Relaxed structures: Fm-3m Pt(100) on I4/mmm Sr2ZnN2(001)

2 cells of Pt(100) on 1 of Sr2ZnN2(001), with [010] along [010]; the film is strained by −2.4% and −2.4% in the plane and +3.6% along its normal. The learned potential PET-MAD placed the film on the substrate, for up to three pairs of terminations. DFT then relaxed up to 6 Å on each side of the interface, with the rest of the substrate held and the rest of the film rigid, and the same atoms of each slab alone.

The interface (N8Pt12Sr8Zn4), relaxed in r2SCAN+rVV10:
32
Lattice="3.8412 0 0 0 3.8412 0 0 0 50.4" pbc="T T F"
Sr 0.005 0.002 7.308
N 1.924 1.92 7.597
Zn 1.922 1.922 9.418
N 1.92 1.92 11.242
Sr 3.837 0 11.424
Sr 1.921 1.921 13.768
N 0 0 13.964
Zn 0 0 15.79
N 0 0 17.617
Sr 1.921 1.921 17.813
Sr 0 0 20.16
N 1.921 1.921 20.356
Zn 1.921 1.921 22.182
N 1.921 1.921 24.008
Sr 0 0 24.205
Sr 1.919 1.92 26.546
N 3.839 0.001 26.739
Zn 3.838 3.832 28.562
N 3.819 0.034 30.374
Sr 1.907 1.934 30.417
Pt 3.831 3.829 32.478
Pt 1.907 1.911 33.139
Pt 3.825 1.912 34.945
Pt 1.904 3.832 34.945
Pt 1.903 1.912 36.947
Pt 3.824 3.832 36.978
Pt 3.824 1.911 38.968
Pt 1.903 3.832 38.968
Pt 1.901 1.91 40.999
Pt 3.822 3.831 40.999
Pt 3.821 1.91 42.98
Pt 1.9 3.83 42.98

The strained slab of Fm-3m Pt(100) alone (Pt12), relaxed in r2SCAN+rVV10:
12
Lattice="3.8412 0 0 0 3.8412 0 0 0 24" pbc="T T F"
Pt 1.899 1.91 6.978
Pt 3.819 3.829 6.977
Pt 3.818 1.906 8.957
Pt 1.898 3.826 8.956
Pt 1.897 1.902 10.986
Pt 3.818 3.822 10.987
Pt 3.82 1.901 13.011
Pt 1.9 3.822 13.011
Pt 1.898 1.9 15.041
Pt 3.819 3.82 15.041
Pt 3.817 1.899 17.023
Pt 1.897 3.82 17.023
